Relaxed crystal structures

LaMg11Ni (C2/m), relaxed in r2SCAN:
{"group": "C2/m", "cell": {"a": 5.64, "b": 14.345, "c": 7.64, "beta": 110.03}, "sites": [["La", "2a", 0, 0, 0], ["Mg", "2c", 0, 0, 0.5], ["Mg", "4e", 0.25, 0.25, 0], ["Mg", "8j", 0.0953, 0.3968, 0.2268], ["Mg", "8j", 0.1894, 0.1699, 0.3626], ["Ni", "2d", 0, 0.5, 0.5]]}

La3Ni2Cu9 (Immm), relaxed in r2SCAN:
{"group": "Immm", "cell": {"a": 4.15, "b": 9.092, "c": 12.193}, "sites": [["La", "2a", 0, 0, 0], ["La", "4i", 0, 0, 0.3084], ["Ni", "4h", 0, 0.1948, 0.5], ["Cu", "2d", 0.5, 0, 0.5], ["Cu", "8l", 0, 0.2783, 0.112], ["Cu", "8l", 0, 0.3457, 0.3272]]}

La2Ni2Sn (Immm), relaxed in r2SCAN:
{"group": "Immm", "cell": {"a": 4.449, "b": 5.777, "c": 8.667}, "sites": [["La", "4i", 0, 0, 0.2971], ["Ni", "4g", 0, 0.2886, 0], ["Sn", "2b", 0, 0.5, 0.5]]}

La4Ge3 (I-43d), no spin, relaxed in r2SCAN:
{"group": "I-43d", "cell": {"a": 9.403}, "sites": [["La", "16c", 0.0655, 0.0655, 0.0655], ["Ge", "12a", 0.375, 0, 0.25]]}

La2Ni4GaSi3 (P-4m2), relaxed in r2SCAN:
{"group": "P-4m2", "cell": {"a": 4.112, "c": 9.675}, "sites": [["La", "2g", 0, 0.5, 0.2489], ["Ni", "1a", 0, 0, 0], ["Ni", "1b", 0.5, 0.5, 0], ["Ni", "2g", 0, 0.5, 0.6315], ["Ga", "1c", 0.5, 0.5, 0.5], ["Si", "1d", 0, 0, 0.5], ["Si", "2g", 0, 0.5, 0.881]]}

La2Ni4GaSi3 (P4mm), no spin, relaxed in r2SCAN:
{"group": "P4mm", "cell": {"a": 4.11, "c": 9.841}, "sites": [["La", "1a", 0, 0, 0], ["La", "1b", 0.5, 0.5, 0.5059], ["Ni", "2c", 0.5, 0, 0.2428], ["Ni", "2c", 0.5, 0, 0.7537], ["Ga", "1a", 0, 0, 0.3671], ["Si", "1a", 0, 0, 0.6451], ["Si", "1b", 0.5, 0.5, 0.1355], ["Si", "1b", 0.5, 0.5, 0.867]]}
